Relaxed point defects in Li3YN2 (Ia-3)

Each is one defect in a periodic cell, named by the atoms that it adds and removes. Nearby atoms may have rearranged, and its site needn't be the most stable one. Unless it was free, the lattice is the bulk crystal's, which may come from another functional.

One interstitial N atom (Li48N33Y16, charge -1), relaxed in r2SCAN:
97
Lattice="0 0 -10.4421 0 10.4421 0 10.4421 0 0" pbc="T T T"
N 2.622 2.617 -10.418
N 7.694 2.657 -10.376
N 0.011 5.209 -10.435
N 5.231 5.211 -10.437
N 5.231 10.433 -10.432
N 0.359 9.849 -10.13
Li 8.678 1.078 -9.362
Li 6.275 1.663 -9.413
Li 4.1 3.548 -9.379
Li 9.348 6.85 -9.422
Li 6.925 6.246 -9.294
Li 1.288 8.516 -9.313
Li 3.58 9.396 -9.272
Y 1.29 1.232 -9.154
Li 1.71 4.029 -9.205
Y 9.142 3.876 -9.119
Y 3.947 6.495 -9.086
Y 6.569 9.114 -9.118
Li 6.353 3.984 -8.829
Li 1.042 6.174 -8.751
Li 4.119 1.173 -8.713
Li 9.508 9.17 -8.694
N 2.698 0.009 -7.754
N 0.049 2.609 -7.786
N 5.243 2.589 -7.841
N 2.6 5.165 -7.819
N 7.817 5.183 -7.833
N 0.115 7.657 -7.786
N 5.265 7.815 -7.776
N 7.926 10.4 -7.822
Li 9.441 1.123 -6.911
Li 6.295 6.33 -6.892
Li 4.192 9.283 -6.862
Li 1.075 4.059 -6.845
Y 6.567 1.28 -6.548
Y 3.924 3.88 -6.524
Y 9.127 6.498 -6.521
Y 1.343 9.116 -6.526
Li 6.908 4.118 -6.398
Li 1.646 6.319 -6.437
Li 3.607 1.031 -6.322
Li 1.232 1.663 -6.328
Li 6.404 8.725 -6.294
Li 8.784 9.391 -6.299
Li 9.317 3.526 -6.247
Li 4.097 6.878 -6.243
N 2.629 2.568 -5.209
N 7.827 2.618 -5.219
N 0.012 5.213 -5.215
N 5.232 5.211 -5.215
N 2.642 7.8 -5.206
N 7.837 7.854 -5.218
N 0.012 10.433 -5.212
N 5.23 10.432 -5.212
Li 6.367 3.545 -4.188
Li 1.153 6.895 -4.175
Li 1.683 1.029 -4.126
Li 4.064 1.696 -4.134
Li 9.228 8.753 -4.092
Li 6.853 9.394 -4.106
Li 8.818 4.096 -3.983
Li 3.56 6.299 -4.032
Y 9.124 1.301 -3.899
Y 1.336 3.925 -3.903
Y 6.54 6.543 -3.907
Y 3.895 9.137 -3.879
Li 6.273 1.14 -3.557
Li 9.392 6.358 -3.587
Li 4.169 4.089 -3.536
Li 1.022 9.299 -3.51
N 5.199 2.605 -2.65
N 7.765 10.415 -2.669
N 2.535 0.02 -2.602
N 10.348 2.767 -2.642
N 2.649 5.239 -2.595
N 7.863 5.256 -2.609
N 5.221 7.827 -2.583
N 10.412 7.808 -2.636
Li 0.955 1.253 -1.727
Li 9.421 4.248 -1.673
Li 6.354 9.234 -1.714
Li 4.113 6.432 -1.6
Y 3.892 1.308 -1.306
Y 6.518 3.923 -1.338
Y 1.321 6.542 -1.309
Y 9.175 9.194 -1.272
Li 8.754 6.402 -1.234
Li 6.879 1.02 -1.146
Li 9.17 1.9 -1.111
Li 3.536 4.17 -1.134
Li 1.789 9.344 -1.058
Li 1.109 3.567 -1.004
Li 6.364 6.866 -1.048
Li 4.191 8.755 -1.008
N 10.103 0.572 -0.294
N 2.765 7.762 -0.045
N 7.838 7.805 -0.011

One interstitial N atom (Li48N33Y16, charge -3), relaxed in r2SCAN:
97
Lattice="0 0 -10.4421 0 10.4421 0 10.4421 0 0" pbc="T T T"
N 2.612 2.708 -10.441
N 5.199 5.298 -10.417
N 2.596 7.84 -10.43
N 5.109 10.375 -10.434
Li 8.913 1.054 -9.679
Li 9.326 6.945 -9.483
Li 4.07 3.61 -9.356
Li 1.15 8.807 -9.412
Li 1.676 4.186 -9.285
Li 3.565 9.461 -9.333
Y 9.179 3.919 -9.166
Li 6.907 6.376 -9.153
Y 1.384 1.332 -9.136
Y 3.947 6.598 -9.062
Y 6.551 9.178 -9.117
Li 6.778 1.797 -8.992
Li 9.423 9.382 -8.928
Li 6.281 4.152 -8.834
Li 1.113 6.453 -8.834
Li 4.345 1.179 -8.733
N 7.928 0.223 -8.212
N 2.739 0.027 -7.892
N 7.827 5.145 -7.901
N 2.63 5.226 -7.871
N 10.422 7.938 -7.928
N 0.112 2.688 -7.843
N 5.365 2.678 -7.799
N 5.376 7.79 -7.717
Li 9.271 1.38 -7.196
Li 1.133 4.085 -6.891
Li 4.322 9.291 -6.805
Li 6.448 6.238 -6.66
Y 9.234 6.412 -6.672
Li 8.945 9.609 -6.679
Li 6.962 3.824 -6.635
Y 1.447 9.119 -6.593
Y 3.942 3.891 -6.534
Li 3.498 1.025 -6.298
Y 6.604 1.015 -6.316
Li 1.171 1.68 -6.264
Li 1.792 6.218 -6.345
Li 4.201 6.883 -6.179
Li 9.368 3.6 -6.142
Li 6.78 8.554 -6.03
N 0.449 0.094 -5.267
N 0.165 5.204 -5.347
N 7.853 10.045 -5.253
N 2.638 2.644 -5.198
N 7.825 2.653 -5.205
N 7.82 7.118 -5.226
N 2.609 7.72 -5.222
N 4.846 0.061 -5.146
N 5.057 5.204 -5.103
Li 8.839 8.552 -4.415
Li 6.291 3.628 -4.294
Li 1.015 6.888 -4.258
Y 9.087 0.998 -4.156
Li 4.117 1.675 -4.165
Li 1.759 1.045 -4.103
Li 3.433 6.22 -4.078
Y 1.276 3.892 -3.91
Li 6.646 9.718 -3.88
Li 8.697 3.808 -3.784
Li 9.209 6.233 -3.783
Y 6.416 6.417 -3.767
Y 3.764 9.112 -3.841
Li 4.064 4.056 -3.569
Li 0.904 9.3 -3.633
Li 6.461 1.462 -3.25
N 10.281 7.789 -2.728
N 5.119 2.697 -2.59
N 10.306 2.681 -2.639
N 2.575 5.221 -2.563
N 2.491 0.013 -2.525
N 7.827 5.15 -2.541
N 5.189 7.905 -2.507
N 7.741 0.224 -2.272
Li 0.874 1.172 -1.696
Li 9.374 4.149 -1.591
Li 4.09 6.436 -1.602
Li 6.231 9.365 -1.568
Li 8.887 1.8 -1.476
Y 1.258 6.597 -1.37
Y 3.844 1.33 -1.305
Y 6.481 3.931 -1.268
Li 8.74 6.38 -1.29
Y 9.105 9.179 -1.341
Li 3.54 4.178 -1.162
Li 1.15 3.601 -1.094
Li 1.649 9.459 -1.095
Li 6.31 6.943 -0.955
Li 4.042 8.807 -1.028
Li 6.753 1.044 -0.789
N 7.837 2.676 -0.011
N 0.011 5.299 -0.01
N 7.825 7.85 -0.01
N 0.11 10.378 -0.015

One interstitial N atom (Li48N33Y16, charge +2, atomic moments summing to 0.7 μB), loosely relaxed in r2SCAN:
97
Lattice="0 0 -10.4421 0 10.4421 0 10.4421 0 0" pbc="T T T"
N 7.769 2.584 -10.397
N 7.864 7.805 -10.432
N 0.271 9.938 -10.216
Li 6.26 1.692 -9.43
Li 4.069 3.548 -9.387
Li 9.331 6.833 -9.41
Li 1.693 4.165 -9.31
Li 6.894 6.271 -9.272
Li 1.295 8.572 -9.287
Li 3.587 9.389 -9.304
Li 8.583 1.191 -9.153
Y 1.385 1.365 -9.061
Y 9.131 3.91 -9.122
Y 3.914 6.517 -9.121
Y 6.522 9.119 -9.13
Li 6.294 4.04 -8.774
Li 4.192 1.112 -8.734
Li 1.029 6.252 -8.74
Li 9.265 9.083 -8.619
N 5.21 2.584 -7.87
N 0.055 7.77 -7.863
N 2.667 0.006 -7.825
N 0.006 2.582 -7.799
N 2.571 5.193 -7.85
N 7.814 5.204 -7.831
N 5.228 7.823 -7.806
N 7.898 10.393 -7.824
Li 9.409 1.113 -6.86
Li 1.06 4.066 -6.878
Li 6.273 6.347 -6.891
Li 4.173 9.275 -6.87
Y 6.54 1.303 -6.545
Y 3.905 3.896 -6.54
Y 9.122 6.524 -6.529
Y 1.325 9.129 -6.525
Li 6.894 4.154 -6.371
Li 1.679 6.286 -6.391
Li 3.58 1.049 -6.348
Li 1.137 1.688 -6.256
Li 9.276 3.545 -6.276
Li 4.084 6.892 -6.267
Li 6.386 8.736 -6.294
Li 8.745 9.411 -6.29
N 2.595 2.573 -5.231
N 7.824 2.625 -5.22
N -0.001 5.22 -5.222
N 5.221 5.22 -5.222
N 2.617 7.816 -5.224
N 7.847 7.868 -5.213
N 0 10.441 -5.222
N 5.221 10.441 -5.222
Li 1.696 1.029 -4.154
Li 6.358 3.549 -4.177
Li 1.165 6.895 -4.168
Li 9.306 8.753 -4.189
Li 4.055 1.704 -4.15
Li 8.762 4.154 -4.053
Li 3.548 6.286 -4.073
Li 6.861 9.392 -4.096
Y 9.116 1.312 -3.919
Y 1.319 3.916 -3.915
Y 6.536 6.545 -3.904
Y 3.902 9.138 -3.899
Li 6.269 1.166 -3.574
Li 4.169 4.093 -3.552
Li 9.381 6.374 -3.566
Li 1.033 9.327 -3.583
N 2.544 0.048 -2.62
N 5.213 2.618 -2.637
N 10.387 2.67 -2.58
N 2.628 5.236 -2.613
N 7.871 5.247 -2.593
N 5.231 7.857 -2.573
N 10.437 7.858 -2.646
N 7.774 10.435 -2.619
Li 1.176 1.357 -1.825
Li 9.412 4.188 -1.704
Li 4.147 6.4 -1.669
Li 6.249 9.33 -1.709
Y 9.056 9.074 -1.383
Y 3.919 1.321 -1.314
Y 6.527 3.924 -1.323
Y 1.31 6.53 -1.322
Li 1.858 9.249 -1.291
Li 9.146 1.867 -1.157
Li 3.547 4.169 -1.171
Li 6.854 1.052 -1.139
Li 8.748 6.274 -1.132
Li 6.372 6.892 -1.056
Li 1.111 3.607 -1.033
Li 4.181 8.748 -1.013
N 10.17 0.502 -0.228
N 5.221 -0.001 -0.001
N 2.578 2.634 -0.011
N -0.001 5.22 -0.001
N 5.22 5.22 -0.001
N 2.673 7.857 -0.047

One interstitial N atom (Li48N33Y16, charge -2, atomic moments summing to 0.7 μB), loosely relaxed in r2SCAN:
97
Lattice="0 0 -10.4421 0 10.4421 0 10.4421 0 0" pbc="T T T"
N 5.206 5.278 -10.418
N 2.602 7.84 -10.437
N 5.107 10.379 -10.428
Li 8.919 1.06 -9.622
Li 9.313 6.927 -9.466
Li 4.072 3.603 -9.366
Li 1.139 8.79 -9.438
Li 1.674 4.172 -9.28
Li 3.555 9.444 -9.312
Y 9.172 3.912 -9.157
Li 6.903 6.365 -9.177
Y 1.388 1.32 -9.137
Y 3.943 6.581 -9.074
Y 6.544 9.175 -9.11
Li 6.756 1.776 -9.037
Li 9.412 9.358 -8.947
Li 4.336 1.166 -8.757
Li 6.289 4.135 -8.822
Li 1.106 6.435 -8.831
N 7.92 0.215 -8.172
N 2.627 5.218 -7.86
N 7.829 5.169 -7.897
N 10.424 7.922 -7.936
N 2.728 0.02 -7.849
N 5.353 2.65 -7.791
N 0.107 2.664 -7.847
N 5.35 7.796 -7.729
Li 9.346 1.301 -7.139
Li 1.126 4.068 -6.892
Li 4.308 9.279 -6.816
Li 6.445 6.325 -6.709
Y 9.232 6.419 -6.65
Li 8.881 9.557 -6.715
Li 6.945 3.961 -6.557
Y 1.403 9.106 -6.6
Y 3.928 3.88 -6.533
Y 6.622 1.146 -6.373
Li 3.555 1.032 -6.328
Li 1.17 1.657 -6.296
Li 1.78 6.215 -6.345
Li 9.366 3.59 -6.184
Li 4.179 6.872 -6.203
Li 6.715 8.624 -6.013
N 0.233 0.057 -5.306
N 0.159 5.193 -5.33
N 2.614 2.586 -5.22
N 7.821 2.716 -5.206
N 7.831 7.211 -5.224
N 2.612 7.751 -5.223
N 7.85 10.09 -5.237
N 5.008 0.052 -5.135
N 5.064 5.193 -5.114
Li 8.948 8.622 -4.434
Li 6.281 3.604 -4.254
Li 1.047 6.874 -4.235
Li 1.681 1.033 -4.115
Y 9.051 1.145 -4.073
Li 4.068 1.662 -4.149
Li 3.445 6.225 -4.088
Y 1.29 3.882 -3.911
Li 8.706 3.954 -3.862
Y 6.429 6.425 -3.793
Y 3.818 9.108 -3.847
Li 6.771 9.61 -3.774
Li 9.222 6.324 -3.735
Li 4.086 4.073 -3.552
Li 0.916 9.283 -3.631
Li 6.341 1.352 -3.298
N 10.316 7.8 -2.713
N 2.492 0.017 -2.592
N 5.105 2.679 -2.589
N 10.307 2.658 -2.648
N 2.588 5.22 -2.581
N 7.826 5.181 -2.536
N 5.216 7.906 -2.507
N 7.741 0.222 -2.29
Li 0.883 1.166 -1.688
Li 9.37 4.14 -1.608
Li 4.109 6.424 -1.609
Li 6.239 9.352 -1.521
Li 8.907 1.78 -1.41
Y 1.274 6.577 -1.364
Y 3.831 1.319 -1.307
Y 6.486 3.918 -1.278
Li 8.754 6.372 -1.264
Y 9.111 9.18 -1.345
Li 3.543 4.16 -1.171
Li 1.144 3.599 -1.081
Li 1.657 9.443 -1.135
Li 6.343 6.923 -0.975
Li 4.066 8.784 -1.009
Li 6.745 1.052 -0.823
N 2.609 2.695 -0.001
N 7.833 2.668 -0.002
N 0.012 5.278 -0.015
N 7.831 7.865 -0.004
N 0.109 10.382 -0.024

One interstitial Li atom (Li49N32Y16, charge +1), relaxed in r2SCAN:
97
Lattice="0 0 -10.4421 0 10.4421 0 10.4421 0 0" pbc="T T T"
N 0.017 0.047 -10.432
N 2.632 2.667 -10.429
N 7.854 7.84 -10.435
N 2.626 7.891 -10.401
N 5.234 10.426 -10.393
N 7.843 2.601 -10.311
Li 9.393 7.013 -9.473
Li 8.875 1.056 -9.353
Li 6.33 1.573 -9.37
Li 4.135 3.546 -9.409
Li 1.793 4.256 -9.401
Li 1.185 8.84 -9.357
Y 9.259 4.043 -9.262
Li 6.97 6.281 -9.288
Li 3.565 9.397 -9.249
Y 1.312 1.368 -9.105
Y 3.953 6.537 -9.144
Y 6.558 9.132 -9.071
Li 6.315 4.086 -8.861
Li 1.137 6.468 -8.841
Li 9.405 9.348 -8.766
Li 4.158 1.154 -8.691
Li 7.873 2.516 -7.887
N 2.614 5.214 -7.859
N 10.425 7.856 -7.89
N 2.605 0.009 -7.807
N 7.841 0.139 -7.83
N 5.344 2.597 -7.836
N 10.312 2.617 -7.829
N 7.832 5.105 -7.845
N 5.238 7.807 -7.775
Li 1.052 4.069 -6.97
Li 6.262 6.304 -6.899
Li 9.381 1.105 -6.798
Li 4.082 9.196 -6.827
Y 3.907 3.853 -6.562
Y 9.106 6.536 -6.586
Y 1.27 9.125 -6.522
Y 6.402 1.186 -6.402
Li 6.808 4.12 -6.37
Li 1.659 6.266 -6.417
Li 8.683 9.38 -6.38
Li 3.433 0.964 -6.264
Li 1.098 1.677 -6.259
Li 9.305 3.635 -6.308
Li 4.037 6.822 -6.31
Li 6.257 8.644 -6.184
N 7.817 2.611 -5.334
N 10.431 5.235 -5.273
N 2.598 7.772 -5.262
N 10.393 0.01 -5.208
N 2.592 2.553 -5.235
N 5.206 5.17 -5.237
N 7.805 7.83 -5.231
N 5.122 10.342 -5.12
Li 6.369 3.48 -4.169
Li 1.104 6.921 -4.233
Li 9.249 8.785 -4.182
Li 3.984 1.604 -4.087
Li 8.761 4.18 -4.135
Li 3.524 6.209 -4.128
Li 1.608 1.088 -4.033
Y 1.315 3.919 -3.953
Li 6.824 9.312 -3.977
Y 9.079 1.337 -3.907
Y 6.525 6.492 -3.909
Y 3.831 9.052 -3.831
Li 4.173 4.026 -3.569
Li 9.361 6.404 -3.619
Li 0.987 9.347 -3.522
Li 6.197 1.057 -3.427
N 10.406 7.848 -2.673
N 2.55 0.033 -2.593
N 7.776 0.018 -2.586
N 5.225 2.591 -2.604
N 10.438 2.634 -2.615
N 2.671 5.186 -2.633
N 7.889 5.207 -2.634
N 5.258 7.813 -2.554
Li 9.478 4.181 -1.798
Li 1.047 1.193 -1.656
Li 4.236 6.313 -1.703
Li 6.305 9.255 -1.602
Y 1.392 6.615 -1.392
Y 3.903 1.296 -1.272
Y 6.592 3.883 -1.314
Y 9.143 9.169 -1.321
Li 3.62 4.129 -1.195
Li 8.839 6.355 -1.243
Li 6.901 1.035 -1.087
Li 9.289 1.758 -1.068
Li 1.24 3.616 -1.135
Li 1.698 9.453 -1.097
Li 6.417 6.875 -1.047
Li 4.121 8.74 -0.989
N 0.099 5.323 -0.107
N 5.275 5.207 -0.019

One interstitial Y atom (Li48N32Y17, charge +3), loosely relaxed in r2SCAN:
97
Lattice="0 0 -10.4421 0 10.4421 0 10.4421 0 0" pbc="T T T"
N 2.612 2.673 -10.429
N 2.623 7.909 -10.384
N 7.876 7.885 -10.416
N 5.217 10.418 -10.388
N 7.882 2.58 -10.277
Li 8.872 0.905 -9.545
Li 6.128 1.571 -9.53
Li 1.868 4.319 -9.478
Li 9.475 7.086 -9.546
Li 4.078 3.542 -9.399
Y 9.38 4.154 -9.383
Li 1.195 8.885 -9.353
Li 7.045 6.346 -9.294
Y 3.973 6.565 -9.156
Li 3.553 9.41 -9.233
Y 1.286 1.39 -9.112
Y 6.554 9.154 -9.052
Li 6.146 4.302 -8.877
Li 1.203 6.536 -8.879
Li 9.393 9.294 -8.763
Li 4.095 1.145 -8.625
N 5.391 2.559 -7.861
N 7.812 5.048 -7.883
N 2.666 5.19 -7.881
N 10.424 7.831 -7.9
N 2.559 0.025 -7.791
N 7.862 0.162 -7.786
Y 7.841 2.595 -7.835
N 10.279 2.656 -7.806
N 5.245 7.826 -7.769
Li 1.13 4.07 -7.045
Li 6.274 6.359 -6.905
Li 9.533 0.898 -6.791
Li 4.024 9.122 -6.793
Y 3.938 3.823 -6.559
Y 9.112 6.502 -6.617
Y 1.255 9.09 -6.514
Li 1.671 6.247 -6.438
Li 8.617 9.307 -6.376
Y 6.286 1.064 -6.291
Li 1.15 1.678 -6.274
Li 4.029 6.771 -6.319
Li 3.359 0.895 -6.192
Li 9.534 3.652 -6.139
Li 6.794 4.298 -6.142
Li 6.191 8.569 -6.124
N 7.784 2.632 -5.39
N 0.009 5.241 -5.281
N 2.604 7.746 -5.286
N 7.79 7.774 -5.253
N 2.613 2.542 -5.242
N 5.204 5.158 -5.22
N 10.387 10.432 -5.2
N 5.063 10.28 -5.062
Li 1.086 6.916 -4.273
Li 9.234 8.77 -4.199
Li 6.363 3.402 -4.103
Li 8.76 4.166 -4.079
Li 3.527 6.169 -4.147
Li 1.558 1.089 -4.029
Li 3.913 1.564 -4.028
Y 1.349 3.927 -3.973
Y 9.051 1.329 -3.939
Y 6.518 6.47 -3.878
Li 6.791 9.244 -3.909
Y 3.779 8.995 -3.782
Li 9.358 6.409 -3.669
Li 4.189 4.003 -3.558
Li 0.951 9.363 -3.524
Li 6.128 0.975 -3.356
N 10.416 2.651 -2.668
N 10.387 7.84 -2.695
N 7.767 0.02 -2.611
N 2.529 0.051 -2.6
N 5.246 2.566 -2.559
N 2.694 5.162 -2.628
N 7.9 5.2 -2.614
N 5.281 7.815 -2.534
Li 9.544 4.25 -1.871
Li 1.03 1.209 -1.671
Li 4.275 6.294 -1.703
Li 6.31 9.245 -1.558
Y 1.444 6.663 -1.446
Y 9.151 9.184 -1.353
Y 3.873 1.286 -1.256
Y 6.617 3.886 -1.291
Li 8.879 6.415 -1.316
Li 1.314 3.648 -1.203
Li 3.669 4.123 -1.203
Li 6.902 1.045 -1.143
Li 9.295 1.822 -1.133
Li 1.697 9.487 -1.081
Li 6.439 6.885 -1.033
Li 4.139 8.74 -0.956
N 0.157 5.382 -0.168
N 0.024 0.052 -0.009
N 5.285 5.222 -0.026

One interstitial Y atom (Li48N32Y17, charge +2, atomic moments summing to 0.7 μB), loosely relaxed in r2SCAN:
97
Lattice="0 0 -10.4421 0 10.4421 0 10.4421 0 0" pbc="T T T"
N 2.631 2.677 -10.431
N 2.627 7.915 -10.38
N 7.88 7.898 -10.412
N 5.207 10.411 -10.385
N 7.876 2.573 -10.289
Li 8.877 0.917 -9.54
Li 6.13 1.569 -9.524
Li 1.875 4.32 -9.48
Li 9.482 7.089 -9.549
Li 4.089 3.534 -9.391
Y 9.387 4.159 -9.394
Li 7.071 6.339 -9.302
Li 1.195 8.893 -9.349
Y 3.979 6.563 -9.154
Li 3.552 9.412 -9.223
Y 1.282 1.407 -9.121
Y 6.548 9.158 -9.041
Li 6.153 4.306 -8.877
Li 1.202 6.533 -8.894
Li 9.382 9.296 -8.757
Li 4.098 1.145 -8.609
N 5.385 2.569 -7.869
N 7.807 5.058 -7.873
N 2.681 5.188 -7.88
N 10.432 7.836 -7.906
N 2.545 0.027 -7.791
N 7.863 0.155 -7.796
Y 7.838 2.605 -7.836
N 10.285 2.645 -7.8
N 5.236 7.82 -7.763
Li 1.128 4.071 -7.061
Li 6.284 6.359 -6.911
Li 9.521 0.902 -6.793
Li 4.024 9.125 -6.776
Y 3.943 3.807 -6.551
Y 9.118 6.498 -6.629
Y 1.249 9.093 -6.516
Li 1.673 6.244 -6.448
Li 8.594 9.316 -6.367
Y 6.279 1.054 -6.276
Li 1.139 1.683 -6.281
Li 4.03 6.764 -6.322
Li 3.351 0.894 -6.189
Li 9.535 3.649 -6.146
Li 6.791 4.293 -6.137
Li 6.186 8.567 -6.122
N 7.79 2.64 -5.38
N 0.019 5.247 -5.287
N 2.599 7.741 -5.29
N 7.787 7.76 -5.258
N 2.595 2.539 -5.238
N 5.193 5.16 -5.214
N 10.38 10.42 -5.196
N 5.034 10.261 -5.045
Li 1.074 6.92 -4.286
Li 3.524 6.159 -4.155
Li 9.222 8.765 -4.2
Li 6.357 3.379 -4.105
Li 8.75 4.157 -4.088
Li 1.548 1.096 -4.032
Li 3.916 1.554 -4.037
Y 1.345 3.93 -3.974
Y 9.038 1.322 -3.946
Y 6.514 6.468 -3.882
Li 6.777 9.249 -3.911
Y 3.766 8.983 -3.769
Li 9.351 6.406 -3.678
Li 4.192 3.997 -3.553
Li 0.938 9.37 -3.527
Li 6.124 0.972 -3.349
N 10.416 2.648 -2.685
N 10.381 7.841 -2.705
N 7.762 0.012 -2.601
N 2.519 0.055 -2.599
N 2.705 5.158 -2.63
N 7.905 5.205 -2.627
N 5.248 2.568 -2.543
N 5.286 7.814 -2.524
Li 9.546 4.248 -1.878
Li 1.029 1.216 -1.676
Li 4.287 6.285 -1.702
Li 6.317 9.249 -1.55
Y 1.459 6.673 -1.46
Y 3.879 1.285 -1.253
Y 6.63 3.892 -1.283
Li 8.891 6.408 -1.317
Y 9.154 9.189 -1.348
Li 1.31 3.659 -1.192
Li 3.679 4.116 -1.198
Li 6.915 1.054 -1.137
Li 9.305 1.84 -1.128
Li 1.701 9.497 -1.073
Li 6.448 6.89 -1.03
Li 4.151 8.735 -0.942
N 0.186 5.397 -0.184
N 0.033 0.05 -0.014
N 5.29 5.235 -0.031

N in place of one Li atom (Li47N33Y16, charge +2), loosely relaxed in r2SCAN:
96
Lattice="0 0 -10.4421 0 10.4421 0 10.4421 0 0" pbc="T T T"
N 5.149 0.1 -10.407
N 7.845 7.844 -10.428
N 7.764 2.632 -10.345
N 2.694 3.069 -10.176
Li 9.314 6.871 -9.485
Li 6.319 1.617 -9.394
Li 4.464 3.788 -9.397
Li 1.208 8.673 -9.374
Li 6.907 6.217 -9.341
Li 3.525 9.469 -9.325
Y 9.211 3.917 -9.193
Y 3.923 6.607 -9.238
Li 8.754 1.134 -9.068
Y 6.515 9.119 -9.127
Y 1.277 1.34 -9.019
Li 0.973 6.08 -9.03
N 2.433 3.473 -8.927
Li 6.603 3.813 -8.696
Li 9.366 9.188 -8.729
Li 4.189 1.158 -8.605
N 2.638 4.707 -8.488
N 0.142 7.637 -7.907
N 2.61 0.01 -7.795
N 10.236 2.424 -7.773
N 5.285 2.633 -7.832
N 7.838 5.116 -7.839
N 5.21 7.788 -7.816
N 7.837 10.316 -7.742
Li 6.264 6.279 -6.996
Li 0.915 3.828 -6.913
Li 4.132 9.248 -6.897
Li 9.347 1.003 -6.78
Y 9.114 6.491 -6.583
Y 6.523 1.267 -6.491
Y 3.88 3.8 -6.549
Y 1.293 9.083 -6.541
Li 9.07 3.444 -6.422
Li 6.777 4.124 -6.353
Li 1.488 6.318 -6.393
Li 6.421 8.735 -6.31
Li 8.709 9.346 -6.253
Li 3.483 0.955 -6.234
Li 1.063 1.548 -6.167
Li 4.222 6.965 -6.209
N 0.065 5.201 -5.34
N 5.132 5.203 -5.302
N 2.634 7.746 -5.312
N 5.149 0.005 -5.203
N 2.583 2.557 -5.217
N 7.765 2.613 -5.169
N 7.852 7.811 -5.196
N 10.423 10.415 -5.177
Li 8.743 4.205 -4.186
Li 3.473 6.209 -4.196
Li 1.139 6.927 -4.193
Li 4.048 1.656 -4.091
Li 6.378 3.533 -4.105
Li 9.274 8.801 -4.144
Li 1.68 1.126 -3.96
Li 6.828 9.337 -3.977
Y 9.115 1.349 -3.852
Y 1.301 3.923 -3.908
Y 6.488 6.53 -3.949
Y 3.859 9.134 -3.904
Li 9.301 6.476 -3.622
Li 6.271 1.167 -3.514
Li 4.143 4.077 -3.537
Li 0.987 9.366 -3.541
N 7.845 5.224 -2.706
N 10.41 7.887 -2.687
N 7.791 0.057 -2.558
N 5.188 2.637 -2.564
N 2.625 5.269 -2.644
N 5.278 7.949 -2.63
N 2.623 0.08 -2.538
N 0.049 2.62 -2.514
Li 9.406 4.163 -1.781
Li 4.142 6.567 -1.755
Li 0.922 1.073 -1.67
Li 6.289 9.375 -1.666
Y 1.297 6.626 -1.397
Y 6.573 3.969 -1.317
Y 9.132 9.173 -1.299
Y 3.85 1.435 -1.235
Li 8.771 6.323 -1.236
Li 6.847 1.133 -1.133
Li 3.625 4.421 -1.146
Li 6.378 6.98 -1.088
Li 4.082 8.93 -1.093
Li 1.71 9.456 -1.093
Li 9.242 1.71 -0.973
Li 1.097 3.785 -0.969
N 10.329 5.316 -0.173
N 5.244 5.365 -0.105
N 2.68 7.906 -0.078
N 0.084 0.041 -0.017

N in place of one Li atom (Li47N33Y16, charge -2), loosely relaxed in r2SCAN:
96
Lattice="0 0 -10.4421 0 10.4421 0 10.4421 0 0" pbc="T T T"
N 10.282 5.321 -10.413
N 10.405 10.402 -10.376
Li 1.503 4.069 -10.01
Li 6.41 1.628 -9.379
Li 3.888 3.422 -9.437
Li 9.297 6.907 -9.397
Li 1.111 8.759 -9.42
Li 8.814 1.071 -9.297
Li 6.894 6.244 -9.343
Li 3.543 9.269 -9.263
Y 1.33 1.311 -9.158
Y 3.891 6.435 -9.196
Y 9.052 3.906 -9.125
Y 6.543 9.069 -9.126
Li 4.2 1.045 -8.847
Li 6.184 4.047 -8.833
Li 9.367 9.319 -8.796
Li 1.084 6.34 -8.656
N 2.667 4.607 -8.54
N 7.844 -0.001 -7.862
N 5.216 2.52 -7.917
N 2.635 10.414 -7.873
N 10.366 2.562 -7.841
N 7.725 5.208 -7.833
N 5.159 7.829 -7.821
N 10.332 7.854 -7.846
Li 1.211 4.004 -7.361
N 2.545 5.639 -7.439
Li 9.34 1.133 -6.924
Li 6.156 6.332 -6.9
Li 4.167 9.329 -6.909
Y 6.527 1.291 -6.562
Y 3.878 3.92 -6.632
Y 1.297 9.095 -6.576
Li 3.521 1.095 -6.459
Y 9.043 6.52 -6.538
Li 3.783 6.929 -6.461
Li 6.9 4.136 -6.385
Li 8.764 9.336 -6.442
Li 1.098 1.681 -6.298
Li 6.313 8.739 -6.269
Li 9.352 3.544 -6.243
Li 1.453 6.241 -6.09
N 2.601 2.592 -5.297
N 7.818 2.611 -5.253
N 5.207 10.413 -5.259
N 10.435 10.421 -5.271
N 5.272 5.135 -5.23
N 2.528 7.838 -5.16
N 7.795 7.878 -5.232
N 10.324 5.293 -5.103
Li 4.006 1.653 -4.201
Li 6.353 3.525 -4.227
Li 3.564 6.288 -4.162
Li 9.297 8.735 -4.194
Li 1.598 1.058 -4.098
Li 6.871 9.347 -4.059
Y 9.079 1.26 -3.963
Li 8.812 4.099 -3.975
Li 1.196 6.907 -4.005
Y 1.291 3.924 -3.947
Y 6.544 6.499 -3.93
Y 3.907 9.101 -3.935
Li 4.186 4.08 -3.671
Li 6.258 1.139 -3.575
Li 1.078 9.282 -3.609
Li 9.39 6.345 -3.531
N 10.349 2.601 -2.769
N 2.593 0.015 -2.703
N 5.198 2.612 -2.711
N 2.635 5.291 -2.71
N 7.858 5.243 -2.604
N 5.229 7.802 -2.616
N 0.022 7.852 -2.622
N 7.775 10.408 -2.616
Li 1.257 1.655 -1.662
Li 4.203 6.267 -1.746
Li 9.612 4.062 -1.599
Li 6.294 9.222 -1.645
Y 3.987 1.207 -1.387
Y 6.562 3.878 -1.361
Li 3.338 3.957 -1.39
Y 1.293 6.514 -1.286
Y 9.116 9.11 -1.313
Li 1.612 9.506 -1.204
Li 6.947 0.989 -1.125
Li 9.322 1.653 -1.119
Li 8.747 6.239 -1.109
Li 6.4 6.831 -1.096
Li 4.071 8.672 -1.066
N 2.589 2.431 -0.225
N 5.374 5.284 -0.067
N 7.844 2.533 -0.027
N 2.598 7.839 -0.001
N 7.823 7.804 -0.028
N 5.26 10.361 -0.018
